Relaxed structures: Pnma CaMnO3(010) on Ibam Ba2ZnBi2(010)

2 cells of CaMnO3(010) on 1 of Ba2ZnBi2(010), with [10-1] along [001]; the film is strained by −1.8% and −4.7% in the plane and +2.8% along its normal. The learned potential PET-MAD placed the film on the substrate, for up to three pairs of terminations. DFT then relaxed up to 6 Å on each side of the interface, with the rest of the substrate held and the rest of the film rigid, and the same atoms of each slab alone.

The interface (16 Ba, 16 Bi, 24 Ca, 24 Mn, 72 O and 8 Zn atoms), relaxed in r2SCAN+rVV10:
160
Lattice="7.094 0 0 0 7.3039 0 0 0 64" pbc="T T F"
Ba 0.004 1.566 7.294
Ba 3.545 5.75 7.291
Bi 3.55 2.147 7.546
Bi 7.093 5.175 7.547
Zn 1.774 3.661 9.204
Zn 5.32 3.657 9.202
Bi 0.003 2.123 10.799
Bi 3.547 5.183 10.8
Ba 3.547 1.513 11.155
Ba 0 5.791 11.155
Ba 0 2.139 14.452
Ba 3.547 5.165 14.452
Bi 3.547 1.528 14.777
Bi 0 5.776 14.777
Zn 1.774 0 16.4
Zn 5.321 0 16.4
Bi 0 1.528 18.023
Bi 3.547 5.776 18.023
Ba 3.547 2.139 18.348
Ba 0 5.165 18.348
Ba 0 1.513 21.646
Ba 3.547 5.791 21.646
Bi 3.547 2.124 21.971
Bi 0 5.179 21.971
Zn 1.774 3.652 23.594
Zn 5.321 3.652 23.594
Bi 0 2.124 25.217
Bi 3.547 5.179 25.217
Ba 3.547 1.513 25.542
Ba 0 5.791 25.542
Ba 0.024 2.104 28.802
Ba 3.568 5.191 28.788
Bi 3.587 1.564 29.227
Bi 0.038 5.754 29.211
Zn 1.812 0.012 30.846
Zn 5.333 7.259 30.848
Bi 7.09 1.591 32.301
Bi 3.541 5.67 32.312
Ba 0.056 5.303 33.149
Ba 3.613 1.961 33.166
O 3.84 0.147 34.864
O 5.289 5.267 35.013
O 1.759 1.7 35.054
O 0.291 3.807 35.124
O 0.283 6.793 35.42
Mn 5.564 7.125 35.409
Mn 2.096 7.162 35.401
O 3.818 3.161 35.535
Mn 2.012 3.464 35.625
Mn 5.638 3.531 35.596
O 5.841 1.687 35.689
O 2.327 5.286 35.697
Ca 0.339 1.454 37.328
Ca 0.446 5.342 37.316
O 2.249 0.091 37.418
Ca 3.988 1.592 37.351
O 1.757 3.281 37.395
O 5.796 3.814 37.388
Ca 3.896 5.244 37.371
O 5.383 6.964 37.414
O 5.932 1.711 39.033
O 3.809 3.169 38.988
O 0.271 6.815 39.026
O 2.384 5.345 39.054
Mn 2.038 3.526 39.311
Mn 5.581 3.529 39.302
Mn 2.048 7.186 39.273
Mn 5.589 7.173 39.273
O 3.82 0.241 39.53
O 1.691 1.709 39.499
O 0.264 3.904 39.517
O 5.232 5.347 39.503
O 5.839 0.064 41.171
Ca 0.17 1.848 41.17
Ca 3.67 1.789 41.172
O 5.363 3.309 41.171
O 2.292 3.716 41.171
Ca 0.123 5.441 41.172
Ca 3.717 5.5 41.17
O 1.816 6.961 41.171
O 3.803 0.181 42.794
O 1.757 1.72 42.84
O 0.256 3.833 42.794
O 5.304 5.372 42.84
Mn 2.029 3.552 43.075
Mn 5.576 3.552 43.076
Mn 2.029 7.204 43.076
Mn 5.575 7.204 43.075
O 5.846 1.731 43.31
O 2.299 5.383 43.31
O 3.801 3.273 43.358
O 0.254 6.925 43.358
O 2.241 0.143 44.98
Ca 0.34 1.602 44.98
Ca 3.936 1.663 44.98
O 1.766 3.386 44.98
O 5.789 3.795 44.98
Ca 0.389 5.315 44.98
Ca 3.887 5.253 44.98
O 5.314 7.038 44.98
O 5.847 1.731 46.649
O 3.801 3.272 46.603
O 2.3 5.383 46.649
O 0.255 6.924 46.603
Mn 2.029 3.551 46.885
Mn 5.576 3.552 46.884
Mn 2.029 7.204 46.884
Mn 5.576 7.203 46.885
O 1.757 1.72 47.12
O 5.303 5.372 47.12
O 3.804 0.181 47.166
O 0.257 3.833 47.166
O 5.839 0.064 48.789
Ca 0.17 1.848 48.788
Ca 3.67 1.789 48.79
O 5.363 3.309 48.789
O 2.292 3.716 48.789
Ca 0.123 5.441 48.79
Ca 3.717 5.5 48.788
O 1.816 6.961 48.789
O 3.803 0.181 50.412
O 0.256 3.833 50.412
O 1.757 1.72 50.458
O 5.304 5.372 50.458
Mn 2.029 3.552 50.693
Mn 5.576 3.552 50.694
Mn 2.029 7.204 50.694
Mn 5.575 7.204 50.693
O 5.846 1.731 50.928
O 2.299 5.383 50.928
O 3.801 3.273 50.976
O 0.254 6.925 50.976
O 2.209 0.099 52.608
Ca 0.338 1.598 52.603
Ca 3.927 1.646 52.605
O 1.809 3.399 52.607
O 5.756 3.751 52.608
Ca 3.885 5.25 52.603
Ca 0.38 5.298 52.605
O 5.356 7.051 52.607
O 3.805 3.17 54.343
O 0.259 6.822 54.343
O 5.947 1.728 54.38
O 2.4 5.38 54.38
Mn 2.025 3.547 54.563
Mn 5.586 3.559 54.561
Mn 2.039 7.21 54.561
Mn 5.572 7.198 54.563
O 3.808 0.301 54.686
O 1.664 1.726 54.684
O 0.262 3.953 54.686
O 5.211 5.378 54.684
Ca 3.746 1.833 56.344
Ca 0.199 5.485 56.344
Ca 0.162 1.784 56.368
Ca 3.708 5.435 56.368
O 5.487 3.436 56.461
O 2.151 3.635 56.463
O 1.94 7.088 56.461
O 5.698 7.287 56.463

The strained slab of Pnma CaMnO3(010) alone (24 Ca, 24 Mn and 72 O atoms), relaxed in r2SCAN+rVV10:
120
Lattice="7.094 0 0 0 7.3039 0 0 0 34.56" pbc="T T F"
O 4.619 0.642 6.726
O 1.072 4.294 6.726
O 2.517 2.139 6.868
O 6.064 5.791 6.868
O 1.069 0.045 7.149
Mn 6.355 0.249 7.13
Mn 2.909 0.325 7.133
Mn 2.808 3.901 7.13
Mn 6.456 3.977 7.133
O 6.645 2.144 7.234
O 4.616 3.697 7.152
O 3.098 5.796 7.233
Ca 1.137 1.971 8.835
Ca 4.756 2.091 8.775
Ca 4.684 5.622 8.835
Ca 1.209 5.744 8.774
O 6.123 0.135 8.924
O 3.073 0.527 8.926
O 2.575 3.788 8.925
O 6.621 4.18 8.926
O 4.613 3.586 10.531
O 1.066 7.238 10.532
O 6.747 2.134 10.603
O 3.2 5.786 10.603
Mn 2.836 0.305 10.819
Mn 6.387 0.315 10.817
Mn 2.84 3.967 10.817
Mn 6.383 3.957 10.819
O 2.493 2.133 11.014
O 6.04 5.784 11.015
O 4.615 0.669 11.065
O 1.068 4.321 11.066
O 2.62 0.088 12.69
O 6.642 0.495 12.69
Ca 4.473 2.22 12.691
Ca 0.973 2.279 12.689
O 6.167 3.74 12.69
O 3.095 4.147 12.69
Ca 0.926 5.872 12.691
Ca 4.52 5.931 12.689
O 4.607 0.612 14.313
O 1.06 4.264 14.313
O 2.561 2.151 14.359
O 6.108 5.803 14.359
Mn 2.833 0.331 14.595
Mn 6.379 0.331 14.594
Mn 2.832 3.983 14.594
Mn 6.38 3.983 14.595
O 6.65 2.162 14.829
O 3.103 5.814 14.829
O 1.058 0.052 14.877
O 4.605 3.704 14.877
O 6.117 0.166 16.499
O 3.045 0.575 16.499
Ca 1.144 2.033 16.499
Ca 4.74 2.094 16.499
O 2.57 3.818 16.499
O 6.592 4.226 16.499
Ca 1.193 5.746 16.499
Ca 4.691 5.685 16.499
O 1.058 0.051 18.122
O 4.605 3.703 18.122
O 6.651 2.162 18.167
O 3.104 5.814 18.167
Mn 2.833 0.331 18.403
Mn 6.379 0.331 18.404
Mn 2.832 3.982 18.404
Mn 6.38 3.983 18.403
O 2.56 2.151 18.639
O 6.107 5.803 18.639
O 4.607 0.612 18.685
O 1.06 4.264 18.685
O 2.62 0.088 20.308
O 6.642 0.495 20.308
Ca 4.473 2.22 20.309
Ca 0.973 2.279 20.307
O 6.167 3.74 20.308
O 3.095 4.147 20.308
Ca 0.926 5.872 20.309
Ca 4.52 5.931 20.307
O 4.607 0.612 21.931
O 1.06 4.264 21.931
O 2.561 2.151 21.977
O 6.108 5.803 21.977
Mn 2.833 0.331 22.213
Mn 6.379 0.331 22.212
Mn 2.832 3.983 22.212
Mn 6.38 3.983 22.213
O 6.65 2.162 22.447
O 3.103 5.814 22.447
O 1.058 0.052 22.495
O 4.605 3.704 22.495
O 6.159 0.178 24.126
O 3.013 0.53 24.127
Ca 1.141 2.029 24.122
Ca 4.731 2.077 24.124
O 2.612 3.83 24.126
O 6.56 4.182 24.127
Ca 1.184 5.729 24.124
Ca 4.689 5.681 24.122
O 6.751 2.159 25.899
O 4.609 3.601 25.862
O 3.204 5.811 25.899
O 1.062 7.253 25.862
Mn 2.843 0.338 26.08
Mn 6.376 0.326 26.081
Mn 2.829 3.978 26.081
Mn 6.39 3.99 26.08
O 4.612 0.732 26.205
O 2.468 2.157 26.203
O 1.065 4.384 26.205
O 6.014 5.809 26.203
Ca 0.965 2.215 27.887
Ca 4.549 2.264 27.863
Ca 1.002 5.916 27.863
Ca 4.512 5.867 27.887
O 2.744 0.215 27.98
O 6.502 0.415 27.982
O 6.291 3.867 27.98
O 2.955 4.067 27.982

The interface (16 Ba, 16 Bi, 24 Ca, 24 Mn, 72 O and 8 Zn atoms), relaxed in r2SCAN+rVV10:
160
Lattice="7.094 0 0 0 7.3039 0 0 0 64" pbc="T T F"
Ba 0.004 1.566 7.178
Ba 3.545 5.75 7.175
Bi 3.55 2.147 7.43
Bi 7.093 5.175 7.431
Zn 1.774 3.661 9.088
Zn 5.32 3.657 9.085
Bi 0.003 2.123 10.683
Bi 3.547 5.183 10.684
Ba 3.547 1.513 11.038
Ba 0 5.791 11.038
Ba 0 2.139 14.336
Ba 3.547 5.165 14.336
Bi 3.547 1.528 14.661
Bi 0 5.776 14.661
Zn 1.774 0 16.284
Zn 5.321 0 16.284
Bi 0 1.528 17.907
Bi 3.547 5.776 17.907
Ba 3.547 2.139 18.232
Ba 0 5.165 18.232
Ba 0 1.513 21.53
Ba 3.547 5.791 21.53
Bi 3.547 2.124 21.855
Bi 0 5.179 21.855
Zn 1.774 3.652 23.478
Zn 5.321 3.652 23.478
Bi 0 2.124 25.101
Bi 3.547 5.179 25.101
Ba 3.547 1.513 25.425
Ba 0 5.791 25.425
Ba 7.065 2.123 28.748
Ba 3.518 5.167 28.748
Bi 3.519 1.514 29.038
Bi 7.063 5.778 29.044
Zn 1.719 7.303 30.667
Zn 5.261 7.292 30.673
Bi 7.062 1.469 32.386
Bi 3.507 5.805 32.376
Ba 3.435 2.049 32.632
Ba 6.984 5.209 32.622
O 3.098 1.882 35.324
O 6.631 5.447 35.331
O 6.319 1.726 35.493
O 2.804 5.235 35.488
Ca 1.324 7.127 35.52
Ca 4.857 7.15 35.487
Ca 1.255 3.424 35.618
Ca 4.785 3.516 35.649
O 1.186 1.384 37.104
O 3.322 7.237 37.121
O 6.865 3.595 37.248
O 4.735 5.041 37.197
Mn 2.957 1.734 37.342
Mn 6.493 1.756 37.331
Mn 2.949 5.401 37.323
Mn 6.509 5.405 37.329
O 6.128 7.231 37.449
O 2.591 3.567 37.519
O 1.178 5.824 37.509
O 4.719 2.151 37.571
O 2.756 1.53 39.235
O 6.321 5.237 39.248
Ca 1.05 0.001 39.278
Ca 4.654 0.053 39.265
O 6.745 1.892 39.278
Ca 1.091 3.707 39.292
Ca 4.609 3.685 39.289
O 3.175 5.579 39.274
O 4.739 2.034 40.864
O 2.692 3.572 40.91
O 1.192 5.685 40.864
O 6.239 7.224 40.91
Mn 2.964 1.752 41.146
Mn 6.511 1.753 41.146
Mn 2.964 5.405 41.146
Mn 6.511 5.404 41.146
O 1.19 1.474 41.428
O 6.782 3.583 41.38
O 4.737 5.125 41.428
O 3.235 7.235 41.38
O 6.249 1.587 43.05
O 3.177 1.996 43.05
O 2.702 5.239 43.05
O 6.724 5.648 43.05
Ca 1.276 3.454 43.05
Ca 4.872 3.515 43.05
Ca 4.823 7.106 43.05
Ca 1.325 7.167 43.05
O 1.19 1.472 44.673
O 6.782 3.584 44.719
O 4.737 5.124 44.673
O 3.235 7.236 44.719
Mn 2.965 1.753 44.955
Mn 6.511 1.752 44.955
Mn 2.964 5.404 44.955
Mn 6.512 5.404 44.955
O 4.739 2.033 45.236
O 2.692 3.572 45.19
O 1.192 5.685 45.236
O 6.239 7.224 45.19
Ca 4.652 0.048 46.859
O 2.752 1.51 46.86
O 6.774 1.917 46.859
Ca 4.605 3.642 46.86
Ca 1.105 3.7 46.859
O 6.299 5.162 46.86
O 3.227 5.569 46.859
Ca 1.058 7.294 46.86
O 4.739 2.034 48.482
O 2.692 3.572 48.528
O 1.192 5.685 48.482
O 6.239 7.224 48.528
Mn 2.964 1.752 48.764
Mn 6.511 1.753 48.764
Mn 2.964 5.405 48.764
Mn 6.511 5.404 48.764
O 1.19 1.474 49.046
O 6.782 3.583 48.998
O 4.737 5.125 49.046
O 3.235 7.235 48.998
O 6.249 1.587 50.668
O 3.177 1.996 50.668
Ca 1.276 3.454 50.669
Ca 4.872 3.515 50.668
O 2.702 5.239 50.668
O 6.724 5.648 50.668
Ca 4.823 7.106 50.669
Ca 1.325 7.167 50.668
O 1.189 1.434 52.328
O 4.736 5.086 52.328
O 6.832 3.594 52.376
O 3.285 7.246 52.376
Mn 2.966 1.769 52.574
Mn 6.511 1.76 52.576
Mn 2.964 5.412 52.576
Mn 6.513 5.421 52.574
O 2.637 3.59 52.792
O 6.184 7.242 52.792
O 4.741 2.107 52.856
O 1.194 5.759 52.856
O 2.76 1.566 54.496
O 6.751 1.919 54.498
O 6.307 5.218 54.496
O 3.204 5.571 54.498
Ca 4.675 0.091 54.552
Ca 4.607 3.631 54.6
Ca 1.128 3.743 54.552
Ca 1.06 7.283 54.6
O 2.711 3.581 56.222
O 6.258 7.233 56.222
O 4.744 2.038 56.304
O 1.197 5.69 56.304
Mn 2.902 1.742 56.359
Mn 6.552 1.819 56.361
Mn 6.449 5.394 56.359
Mn 3.005 5.471 56.361
O 6.867 3.607 56.593
O 3.32 7.259 56.593
O 1.174 1.388 56.779
O 4.721 5.04 56.779

The strained slab of Pnma CaMnO3(010) alone (24 Ca, 24 Mn and 72 O atoms), relaxed in r2SCAN+rVV10:
120
Lattice="7.094 0 0 0 7.3039 0 0 0 34.56" pbc="T T F"
O 6.388 1.674 6.61
O 3.036 1.85 6.611
O 2.841 5.325 6.611
O 6.582 5.502 6.611
Ca 1.27 3.521 6.754
Ca 4.779 3.469 6.779
Ca 1.232 7.12 6.779
Ca 4.817 7.174 6.753
O 1.172 1.335 8.384
O 6.875 3.577 8.392
O 4.719 4.987 8.385
O 3.328 7.229 8.392
Mn 2.939 1.745 8.512
Mn 6.503 1.758 8.511
Mn 2.956 5.41 8.511
Mn 6.486 5.397 8.512
O 4.72 2.151 8.702
O 2.566 3.577 8.663
O 1.173 5.803 8.701
O 6.112 7.229 8.663
Ca 1.053 0.008 10.472
Ca 4.638 0.056 10.473
O 2.764 1.564 10.453
O 6.714 1.905 10.454
Ca 1.091 3.708 10.473
Ca 4.6 3.66 10.472
O 6.312 5.216 10.453
O 3.167 5.557 10.454
O 4.727 2.032 12.067
O 2.681 3.571 12.113
O 1.18 5.684 12.067
O 6.228 7.223 12.113
Mn 2.953 1.751 12.349
Mn 6.5 1.751 12.349
Mn 2.953 5.403 12.349
Mn 6.5 5.403 12.349
O 1.178 1.472 12.631
O 6.77 3.582 12.584
O 4.725 5.124 12.631
O 3.223 7.234 12.584
O 6.238 1.586 14.253
O 3.166 1.994 14.253
Ca 1.264 3.453 14.254
Ca 4.86 3.514 14.253
O 2.691 5.237 14.253
O 6.713 5.646 14.253
Ca 4.811 7.105 14.254
Ca 1.313 7.166 14.253
O 1.179 1.471 15.876
O 6.771 3.582 15.922
O 4.726 5.123 15.876
O 3.224 7.234 15.922
Mn 2.954 1.751 16.158
Mn 6.5 1.75 16.158
Mn 2.953 5.402 16.158
Mn 6.5 5.403 16.158
O 4.728 2.032 16.439
O 2.681 3.571 16.393
O 1.181 5.684 16.439
O 6.228 7.223 16.393
Ca 4.641 0.047 18.062
O 2.741 1.508 18.063
O 6.763 1.915 18.062
Ca 4.594 3.64 18.063
Ca 1.094 3.699 18.062
O 6.287 5.16 18.063
O 3.216 5.567 18.062
Ca 1.047 7.292 18.063
O 4.727 2.032 19.685
O 2.681 3.571 19.731
O 1.18 5.684 19.685
O 6.228 7.223 19.731
Mn 2.953 1.751 19.967
Mn 6.5 1.751 19.967
Mn 2.953 5.403 19.967
Mn 6.5 5.403 19.967
O 1.178 1.472 20.249
O 6.77 3.582 20.201
O 4.725 5.124 20.249
O 3.223 7.234 20.201
O 6.238 1.586 21.871
O 3.166 1.994 21.871
Ca 1.264 3.453 21.871
Ca 4.86 3.514 21.871
O 2.691 5.237 21.871
O 6.713 5.646 21.871
Ca 4.811 7.105 21.871
Ca 1.313 7.166 21.871
O 1.178 1.433 23.531
O 4.725 5.085 23.531
O 6.82 3.593 23.579
O 3.273 7.245 23.579
Mn 2.955 1.767 23.777
Mn 6.5 1.759 23.779
Mn 2.953 5.411 23.779
Mn 6.502 5.419 23.777
O 2.626 3.589 23.995
O 6.173 7.241 23.995
O 4.729 2.106 24.059
O 1.182 5.758 24.059
O 2.749 1.564 25.699
O 6.74 1.917 25.701
O 6.296 5.216 25.699
O 3.193 5.569 25.701
Ca 4.664 0.09 25.755
Ca 4.595 3.63 25.803
Ca 1.117 3.742 25.755
Ca 1.048 7.281 25.803
O 2.7 3.579 27.425
O 6.247 7.231 27.425
O 4.733 2.036 27.507
O 1.186 5.688 27.507
Mn 2.891 1.741 27.562
Mn 6.541 1.817 27.564
Mn 6.438 5.393 27.562
Mn 2.994 5.47 27.564
O 6.856 3.606 27.796
O 3.309 7.258 27.796
O 1.163 1.386 27.982
O 4.71 5.038 27.982
